Relaxed structures from a DFT study of H2S adsorbed on α-cristobalite SiO2(101) with 4.9 OCH3 per nm²

They can include metastable forms and reference structures, such as a clean host or a free molecule. Learned potentials proposed many of the starting structures, and made any amorphous part.

A slab (C8H34O64SSi32), relaxed in r2SCAN+rVV10 with the first 40 atoms held:
139
Lattice="12.8567 0 0 -2.0524 12.6918 0 0 0 27" pbc="T T F"
H 7.08 2.814 5
H 3.353 5.987 5
H -0.375 9.16 5
H 8.755 12.333 5
H 1.73 0.184 5.474
H 10.859 3.357 5.474
H 7.132 6.53 5.474
H 3.405 9.703 5.474
O 5.86 1.102 6.332
O 2.133 4.275 6.332
O 11.262 7.448 6.332
O 7.535 10.621 6.332
Si 6.589 2.542 6.355
Si 2.862 5.715 6.355
Si -0.866 8.888 6.355
Si 8.264 12.061 6.355
Si 2.254 0.294 6.843
O 9.267 0.518 6.773
Si 11.383 3.467 6.843
O 5.539 3.691 6.773
Si 7.656 6.64 6.843
O 1.812 6.864 6.773
Si 3.929 9.813 6.843
O 10.941 10.037 6.773
O 0 2.816 6.898
O 9.129 5.989 6.898
O 5.402 9.162 6.898
O 1.675 12.335 6.898
Si 5.232 0.017 7.345
O 2.383 1.84 7.29
Si 1.505 3.19 7.345
O 11.512 5.013 7.29
Si 10.634 6.363 7.345
O 7.785 8.186 7.29
Si 6.907 9.536 7.345
O 4.058 11.358 7.29
O 7.806 2.577 7.414
O 4.078 5.75 7.414
O 0.351 8.923 7.414
O 9.48 12.096 7.414
Si 9.104 1.718 7.842
Si 5.376 4.889 7.841
Si 10.777 11.239 7.84
O 10.407 2.674 7.865
O 6.678 5.847 7.866
Si 1.652 8.065 7.85
O 2.953 9.022 7.864
O -0.773 12.189 7.867
O 5.265 0.641 8.837
O 1.54 3.833 8.827
O 10.665 7 8.83
O 6.932 10.162 8.835
O 8.905 1.114 9.323
O 5.175 4.258 9.312
O 1.481 7.482 9.346
O 10.548 10.653 9.325
Si 4.721 0.383 10.335
O 0.228 2.119 10.275
Si 0.974 3.553 10.312
O 9.305 5.319 10.286
Si 10.09 6.732 10.313
Si 6.374 9.919 10.329
O 5.594 8.504 10.351
O 1.949 11.629 10.355
O 3.677 1.543 10.741
O -0.067 4.709 10.732
O 9.071 7.91 10.73
O 5.364 11.107 10.736
Si 9.533 1.292 10.801
Si 5.794 4.431 10.793
O -0.21 10.139 10.838
Si -1.678 10.805 10.801
O 10.996 0.617 10.882
O 7.26 3.764 10.894
Si 2.058 7.638 10.852
O 3.534 6.996 10.98
O 5.946 5.998 11.149
O 9.684 2.853 11.188
O -1.527 12.354 11.245
Si 12.506 1.021 11.304
Si 8.772 4.183 11.298
Si 5.072 7.341 11.339
O 2.165 9.189 11.295
Si 1.279 10.539 11.335
O 5.932 0.447 11.403
O 2.184 3.585 11.381
O 11.296 6.744 11.385
O 7.593 9.954 11.388
O 8.55 0.554 11.845
Si 3.488 2.743 11.816
O 4.802 3.695 11.832
Si -0.255 5.9 11.817
O 1.058 6.847 11.839
Si 8.89 9.098 11.817
O 10.21 10.039 11.841
Si 5.187 12.293 11.827
O 12.582 1.679 12.78
O 8.869 4.785 12.799
O 1.231 11.189 12.82
O 5.264 7.846 12.872
O 3.215 2.208 13.316
O -0.532 5.356 13.312
O 8.618 8.557 13.313
O 4.945 11.745 13.328
H -0.707 10.983 13.549
H 6.707 6.543 13.62
H 9.831 6.913 13.72
H 4.337 0.519 13.781
H 0.767 3.793 13.765
H 6.193 10.144 13.794
C 0.323 10.738 13.823
H 10.103 3.492 13.856
C 9.133 3.985 13.949
C 5.774 7.019 13.923
C -0.117 0.952 13.991
H 5.167 2.071 14.044
H 0.416 9.662 13.988
H 6.919 11.757 14.005
H 10.169 12.68 13.956
C 4.207 1.552 14.108
H 8.352 3.232 14.092
C 0.481 4.779 14.136
C 9.608 7.907 14.111
H 10.53 8.494 14.144
H 3.839 8.745 14.093
C 6.001 11.172 14.107
H 0.945 0.785 14.184
H 1.364 5.422 14.174
H 5.042 6.253 14.197
H 3.071 10.431 14.568
H 12.317 1.548 14.8
H 9.151 4.648 14.814
H 5.959 7.663 14.781
H 0.571 11.253 14.752
H 3.865 1.568 15.143
H 0.07 4.683 15.141
H 9.207 7.819 15.121
H 5.679 11.173 15.147
S 3.166 9.227 15.158

A slab (C8H34O64SSi32), relaxed in r2SCAN+rVV10 with the first 40 atoms held:
139
Lattice="12.8567 0 0 -2.0524 12.6918 0 0 0 27" pbc="T T F"
H 7.08 2.814 5
H 3.353 5.987 5
H -0.375 9.16 5
H 8.755 12.333 5
H 1.73 0.184 5.474
H 10.859 3.357 5.474
H 7.132 6.53 5.474
H 3.405 9.703 5.474
O 5.86 1.102 6.332
O 2.133 4.275 6.332
O 11.262 7.448 6.332
O 7.535 10.621 6.332
Si 6.589 2.542 6.355
Si 2.862 5.715 6.355
Si -0.866 8.888 6.355
Si 8.264 12.061 6.355
Si 2.254 0.294 6.843
O 9.267 0.518 6.773
Si 11.383 3.467 6.843
O 5.539 3.691 6.773
Si 7.656 6.64 6.843
O 1.812 6.864 6.773
Si 3.929 9.813 6.843
O 10.941 10.037 6.773
O 0 2.816 6.898
O 9.129 5.989 6.898
O 5.402 9.162 6.898
O 1.675 12.335 6.898
Si 5.232 0.017 7.345
O 2.383 1.84 7.29
Si 1.505 3.19 7.345
O 11.512 5.013 7.29
Si 10.634 6.363 7.345
O 7.785 8.186 7.29
Si 6.907 9.536 7.345
O 4.058 11.358 7.29
O 7.806 2.577 7.414
O 4.078 5.75 7.414
O 0.351 8.923 7.414
O 9.48 12.096 7.414
Si 9.102 1.718 7.842
Si 5.376 4.89 7.843
Si 1.651 8.066 7.846
Si 10.778 11.238 7.843
O 10.408 2.671 7.867
O 6.679 5.846 7.865
O 2.954 9.02 7.864
O -0.775 12.193 7.866
O 5.267 0.653 8.83
O 1.54 3.818 8.835
O 10.666 6.997 8.832
O 6.938 10.17 8.832
O 8.884 1.116 9.322
O 5.178 4.276 9.32
O 1.466 7.479 9.338
O 10.576 10.635 9.325
Si 4.713 0.369 10.319
O 0.238 2.123 10.33
Si 0.994 3.551 10.329
O 9.348 5.295 10.302
Si 10.105 6.723 10.32
O 5.613 8.475 10.305
Si 6.375 9.899 10.32
O 1.936 11.616 10.297
O 3.669 1.524 10.742
O -0.036 4.719 10.747
O 9.074 7.887 10.744
O 5.351 11.07 10.74
Si 9.512 1.27 10.8
Si 5.801 4.437 10.802
Si 2.074 7.645 10.828
Si -1.676 10.797 10.813
O 10.978 0.596 10.854
O 7.272 3.777 10.884
O 3.539 6.98 10.934
O -0.202 10.148 10.909
O 9.672 2.823 11.217
O 5.939 5.996 11.199
O -1.541 12.352 11.233
Si 12.477 1.006 11.307
Si 8.783 4.171 11.31
Si 5.067 7.35 11.327
O 2.197 9.196 11.26
Si 1.308 10.546 11.335
O 5.925 0.424 11.386
O 2.207 3.579 11.395
O 11.319 6.755 11.386
O 7.589 9.933 11.385
O 8.541 0.513 11.843
Si 3.508 2.724 11.821
O 4.824 3.668 11.83
Si -0.233 5.915 11.821
O 1.076 6.872 11.841
Si 8.886 9.082 11.823
O 10.202 10.03 11.841
Si 5.168 12.26 11.824
O 12.498 1.613 12.81
O 8.869 4.77 12.813
O 5.216 7.939 12.825
O 1.386 11.168 12.822
O 3.255 2.183 13.322
O -0.494 5.387 13.325
O 8.616 8.55 13.323
O 4.896 11.727 13.322
H -0.502 10.724 13.595
H -0.02 12.443 13.635
H 9.794 6.885 13.739
H 6.043 10.039 13.726
C 0.332 11.415 13.746
H 4.556 0.619 13.781
H 0.589 3.668 13.774
H 6.468 6.612 13.816
H 10.835 0.933 13.856
C 11.928 0.911 13.909
H 10.212 3.668 13.944
H 1.496 7.787 13.926
H 10.207 12.56 13.931
H 8.521 3.099 14.016
C 9.165 3.982 13.962
H 1.473 5.194 14.008
C 5.523 7.138 13.965
C 4.285 1.617 14.132
H 5.176 2.251 14.126
C 0.498 4.706 14.098
C 9.608 7.894 14.112
H 10.547 8.455 14.11
H 2.697 9.284 14.123
C 5.877 11.048 14.105
H 6.826 11.592 14.102
H 4.722 6.422 14.165
H 12.251 1.405 14.826
H 8.992 4.601 14.842
H 5.612 7.806 14.821
H 0.724 11.263 14.751
S 2.12 8.393 14.951
H 0.181 4.741 15.14
H 9.23 7.839 15.134
H 5.501 10.996 15.127
H 3.903 1.551 15.151

A slab (C8H34O64SSi32), relaxed in r2SCAN+rVV10 with the first 40 atoms held:
139
Lattice="12.8567 0 0 -2.0524 12.6918 0 0 0 27" pbc="T T F"
H 7.08 2.814 5
H 3.353 5.987 5
H -0.375 9.16 5
H 8.755 12.333 5
H 1.73 0.184 5.474
H 10.859 3.357 5.474
H 7.132 6.53 5.474
H 3.405 9.703 5.474
O 5.86 1.102 6.332
O 2.133 4.275 6.332
O 11.262 7.448 6.332
O 7.535 10.621 6.332
Si 6.589 2.542 6.355
Si 2.862 5.715 6.355
Si -0.866 8.888 6.355
Si 8.264 12.061 6.355
Si 2.254 0.294 6.843
O 9.267 0.518 6.773
Si 11.383 3.467 6.843
O 5.539 3.691 6.773
Si 7.656 6.64 6.843
O 1.812 6.864 6.773
Si 3.929 9.813 6.843
O 10.941 10.037 6.773
O 0 2.816 6.898
O 9.129 5.989 6.898
O 5.402 9.162 6.898
O 1.675 12.335 6.898
Si 5.232 0.017 7.345
O 2.383 1.84 7.29
Si 1.505 3.19 7.345
O 11.512 5.013 7.29
Si 10.634 6.363 7.345
O 7.785 8.186 7.29
Si 6.907 9.536 7.345
O 4.058 11.358 7.29
O 7.806 2.577 7.414
O 4.078 5.75 7.414
O 0.351 8.923 7.414
O 9.48 12.096 7.414
Si 9.106 1.72 7.841
Si 5.376 4.89 7.841
Si 1.65 8.065 7.847
Si 10.776 11.236 7.84
O 10.408 2.676 7.865
O 6.678 5.847 7.865
O 2.952 9.022 7.865
O -0.775 12.189 7.867
O 5.267 0.646 8.836
O 1.53 3.814 8.835
O 10.676 7.009 8.825
O 6.925 10.17 8.835
O 8.927 1.121 9.326
O 5.179 4.268 9.315
O 1.471 7.473 9.338
O 10.55 10.622 9.314
Si 4.723 0.385 10.333
Si 0.992 3.563 10.336
O 9.346 5.329 10.295
Si 10.112 6.75 10.314
O 5.615 8.496 10.341
Si 6.388 9.914 10.336
O 1.919 11.645 10.334
O 0.244 2.134 10.375
O -0.039 4.73 10.747
O 9.086 7.92 10.726
Si 9.552 1.31 10.804
O 3.691 1.55 10.757
Si 5.824 4.439 10.787
Si 2.08 7.629 10.829
O -0.196 10.097 10.818
Si -1.662 10.776 10.784
O 5.36 11.083 10.769
O 11.012 0.632 10.908
O 7.292 3.773 10.857
O 3.552 6.976 10.925
O 9.71 2.868 11.196
O 5.969 6.002 11.162
O -1.489 12.332 11.178
Si 12.531 0.978 11.347
Si 8.793 4.196 11.299
Si 5.079 7.339 11.329
O 2.202 9.187 11.257
Si 1.29 10.522 11.296
O 5.933 0.418 11.402
O 2.228 3.623 11.377
O 11.329 6.781 11.377
O 7.612 9.958 11.386
O 8.545 0.587 11.832
Si 3.521 2.766 11.817
O 4.85 3.692 11.834
Si -0.234 5.929 11.821
O 1.088 6.866 11.849
Si 8.903 9.099 11.825
O 10.232 10.034 11.845
Si 5.214 12.297 11.831
O 8.851 4.795 12.801
O 1.265 11.147 12.795
O 12.608 1.468 12.891
O 5.207 7.87 12.85
H 3.924 10.113 13.145
O 3.239 2.254 13.323
O -0.524 5.392 13.316
O 8.632 8.539 13.311
O 5.134 11.806 13.367
H 1.422 0.485 13.652
H 0.6 3.685 13.712
H -0.327 10.187 13.736
H 4.311 0.533 13.77
H 6.573 6.585 13.75
H 9.804 6.88 13.759
C 0.394 0.719 13.928
C 5.607 7.054 13.948
C 0.731 10.417 13.895
C 4.314 10.779 13.916
H 8.429 3.098 13.955
H 10.116 3.663 13.996
C 9.072 3.982 13.955
H 1.279 9.483 14.05
H 10.443 0.908 14.057
C 4.206 1.565 14.112
H 5.18 2.06 14.064
C 0.446 4.695 14.098
H 1.402 5.227 14.102
H 4.861 6.279 14.15
C 9.62 7.896 14.113
H 10.561 8.455 14.099
H 10.645 12.491 14.135
H 3.484 11.231 14.46
H 6.797 12.57 14.462
H 4.925 10.189 14.6
H 0.397 1.341 14.824
H 8.846 4.586 14.834
H 5.699 7.698 14.822
H 0.825 11.038 14.787
H 3.856 1.573 15.144
H 0.066 4.636 15.118
H 9.244 7.865 15.136
S 9.894 0.368 15.159

A slab (C8H34O64SSi32), relaxed in r2SCAN+rVV10 with the first 40 atoms held:
139
Lattice="12.8567 0 0 -2.0524 12.6918 0 0 0 27" pbc="T T F"
H 7.08 2.814 5
H 3.353 5.987 5
H -0.375 9.16 5
H 8.755 12.333 5
H 1.73 0.184 5.474
H 10.859 3.357 5.474
H 7.132 6.53 5.474
H 3.405 9.703 5.474
O 5.86 1.102 6.332
O 2.133 4.275 6.332
O 11.262 7.448 6.332
O 7.535 10.621 6.332
Si 6.589 2.542 6.355
Si 2.862 5.715 6.355
Si -0.866 8.888 6.355
Si 8.264 12.061 6.355
Si 2.254 0.294 6.843
O 9.267 0.518 6.773
Si 11.383 3.467 6.843
O 5.539 3.691 6.773
Si 7.656 6.64 6.843
O 1.812 6.864 6.773
Si 3.929 9.813 6.843
O 10.941 10.037 6.773
O 0 2.816 6.898
O 9.129 5.989 6.898
O 5.402 9.162 6.898
O 1.675 12.335 6.898
Si 5.232 0.017 7.345
O 2.383 1.84 7.29
Si 1.505 3.19 7.345
O 11.512 5.013 7.29
Si 10.634 6.363 7.345
O 7.785 8.186 7.29
Si 6.907 9.536 7.345
O 4.058 11.358 7.29
O 7.806 2.577 7.414
O 4.078 5.75 7.414
O 0.351 8.923 7.414
O 9.48 12.096 7.414
Si 9.102 1.718 7.843
Si 5.376 4.889 7.842
Si 1.652 8.066 7.848
Si 10.777 11.239 7.841
O 10.407 2.672 7.866
O 6.678 5.847 7.866
O 2.954 9.021 7.864
O -0.774 12.191 7.867
O 5.271 0.658 8.827
O 1.536 3.824 8.832
O 10.664 6.998 8.832
O 6.933 10.161 8.836
O 8.892 1.113 9.322
O 5.177 4.263 9.314
O 1.479 7.49 9.347
O 10.565 10.641 9.324
Si 4.726 0.375 10.319
O 0.219 2.119 10.299
Si 0.981 3.544 10.321
O 9.332 5.304 10.298
Si 10.1 6.726 10.319
Si 6.384 9.908 10.332
O 1.97 11.612 10.3
O 5.621 8.484 10.351
O 3.671 1.52 10.739
O -0.051 4.706 10.75
O 9.076 7.895 10.745
O 5.362 11.081 10.75
Si 9.528 1.273 10.799
Si 5.8 4.422 10.796
Si 2.07 7.645 10.846
Si -1.661 10.797 10.8
O 10.992 0.597 10.851
O 7.27 3.762 10.886
O -0.189 10.141 10.856
O 3.542 6.999 10.968
O 9.684 2.832 11.198
O 5.945 5.985 11.174
O -1.521 12.348 11.233
Si 12.493 1 11.301
Si 8.782 4.168 11.302
Si 5.079 7.336 11.348
O 2.177 9.189 11.31
Si 1.308 10.555 11.323
O 5.941 0.445 11.382
O 2.195 3.569 11.385
O 11.315 6.753 11.384
O 7.61 9.953 11.385
O 8.555 0.525 11.846
Si 3.497 2.72 11.817
O 4.814 3.667 11.827
Si -0.243 5.904 11.822
O 1.073 6.852 11.841
Si 8.903 9.095 11.82
O 10.229 10.028 11.839
Si 5.18 12.279 11.827
O 12.528 1.614 12.799
O 8.872 4.769 12.804
O 1.307 11.273 12.769
O 5.246 7.852 12.877
O 3.231 2.186 13.318
O -0.511 5.385 13.327
O 8.632 8.569 13.322
O 4.898 11.749 13.324
H 6.765 6.625 13.608
H -0.53 10.794 13.628
H 0.456 3.594 13.741
H 9.788 6.884 13.722
H 6.039 10.053 13.716
H 4.457 0.566 13.776
H 10.091 3.475 13.877
C 5.813 7.053 13.923
C 0.53 10.873 13.891
H 10.237 12.547 13.906
C -0.113 0.848 13.979
C 9.122 3.973 13.959
H 1.454 5.046 13.969
C 4.247 1.58 14.119
H 5.17 2.167 14.088
H 8.338 3.222 14.097
C 0.448 4.631 14.075
H 1.642 7.413 14.051
C 9.614 7.891 14.105
H 3.357 8.292 14.124
H 10.561 8.441 14.107
C 5.865 11.056 14.11
H 6.814 11.601 14.133
H 0.959 0.743 14.158
H 5.121 6.26 14.213
H 0.882 9.921 14.291
H 0.643 11.638 14.66
H 12.289 1.382 14.814
H 9.133 4.638 14.822
H 5.983 7.709 14.777
S 2.495 7.779 15.024
H 3.882 1.553 15.146
H 0.157 4.68 15.125
H 9.237 7.832 15.126
H 5.471 10.983 15.124

A slab (C8H32O64Si32), relaxed in r2SCAN+rVV10 with the first 40 atoms held:
136
Lattice="12.8567 0 0 -2.0524 12.6918 0 0 0 27" pbc="T T F"
H 7.08 2.814 5
H 3.353 5.987 5
H -0.375 9.16 5
H 8.755 12.333 5
H 1.73 0.184 5.474
H 10.859 3.357 5.474
H 7.132 6.53 5.474
H 3.405 9.703 5.474
O 5.86 1.102 6.332
O 2.133 4.275 6.332
O 11.262 7.448 6.332
O 7.535 10.621 6.332
Si 6.589 2.542 6.355
Si 2.862 5.715 6.355
Si -0.866 8.888 6.355
Si 8.264 12.061 6.355
Si 2.254 0.294 6.843
O 9.267 0.518 6.773
Si 11.383 3.467 6.843
O 5.539 3.691 6.773
Si 7.656 6.64 6.843
O 1.812 6.864 6.773
Si 3.929 9.813 6.843
O 10.941 10.037 6.773
O 0 2.816 6.898
O 9.129 5.989 6.898
O 5.402 9.162 6.898
O 1.675 12.335 6.898
Si 5.232 0.017 7.345
O 2.383 1.84 7.29
Si 1.505 3.19 7.345
O 11.512 5.013 7.29
Si 10.634 6.363 7.345
O 7.785 8.186 7.29
Si 6.907 9.536 7.345
O 4.058 11.358 7.29
O 7.806 2.577 7.414
O 4.078 5.75 7.414
O 0.351 8.923 7.414
O 9.48 12.096 7.414
Si 9.104 1.718 7.844
Si 5.377 4.891 7.844
Si 1.65 8.064 7.844
Si 10.779 11.237 7.844
O 10.407 2.675 7.865
O 6.679 5.848 7.865
O 2.952 9.02 7.865
O -0.775 12.194 7.865
O 5.26 0.653 8.831
O 1.533 3.827 8.83
O 10.661 7 8.83
O 6.934 10.173 8.831
O 8.911 1.115 9.328
O 5.183 4.288 9.327
O 1.456 7.461 9.327
O 10.586 10.634 9.327
Si 4.69 0.406 10.319
O 0.188 2.161 10.319
Si 0.963 3.579 10.319
O 9.318 5.333 10.319
Si 10.092 6.752 10.319
O 5.59 8.506 10.319
Si 6.365 9.925 10.319
O 1.863 11.68 10.319
O 3.67 1.587 10.724
O -0.057 4.76 10.724
O 9.072 7.933 10.725
O 5.345 11.105 10.725
Si 9.519 1.292 10.815
Si 5.791 4.465 10.814
Si 2.064 7.637 10.814
Si -1.663 10.811 10.814
O 10.984 0.624 10.921
O 7.256 3.796 10.918
O 3.53 6.969 10.919
O -0.197 10.143 10.921
O 9.666 2.854 11.202
O 5.94 6.027 11.201
O 2.213 9.199 11.2
O -1.515 12.373 11.201
Si 12.502 1.022 11.323
Si 8.773 4.195 11.323
Si 5.046 7.368 11.322
Si 1.32 10.54 11.323
O 5.902 0.444 11.387
O 2.175 3.617 11.387
O 11.304 6.79 11.387
O 7.576 9.963 11.387
O 8.521 0.549 11.844
Si 3.48 2.772 11.814
O 4.793 3.723 11.844
Si -0.247 5.945 11.814
O 1.066 6.896 11.844
Si 8.882 9.118 11.814
O 10.195 10.069 11.844
Si 5.155 12.291 11.814
O -0.244 1.607 12.83
O 8.881 4.782 12.829
O 5.155 7.953 12.829
O 1.432 11.124 12.831
O 3.204 2.223 13.308
O -0.523 5.396 13.308
O 8.607 8.569 13.308
O 4.878 11.742 13.308
H 4.383 0.558 13.721
H 0.656 3.731 13.721
H 9.784 6.904 13.723
H 6.056 10.076 13.721
H 2.693 9.822 13.847
H 1.004 0.296 13.851
H 10.116 3.468 13.862
H 6.396 6.639 13.855
C 0.043 0.802 13.969
C 9.154 3.975 13.97
C 5.436 7.147 13.969
C 1.728 10.319 13.968
H 12.115 0.057 14.132
C 4.195 1.566 14.096
H 5.133 2.129 14.094
H 8.367 3.231 14.124
C 0.47 4.739 14.095
H 1.408 5.301 14.091
H 4.648 6.404 14.129
C 9.599 7.912 14.096
H 10.538 8.474 14.091
H 0.949 9.567 14.13
C 5.87 11.084 14.096
H 6.808 11.647 14.094
H 0.092 1.462 14.836
H 9.194 4.634 14.838
H 5.483 7.807 14.836
H 1.773 10.978 14.835
H 3.818 1.509 15.117
H 0.094 4.684 15.117
H 9.223 7.859 15.118
H 5.492 11.028 15.117
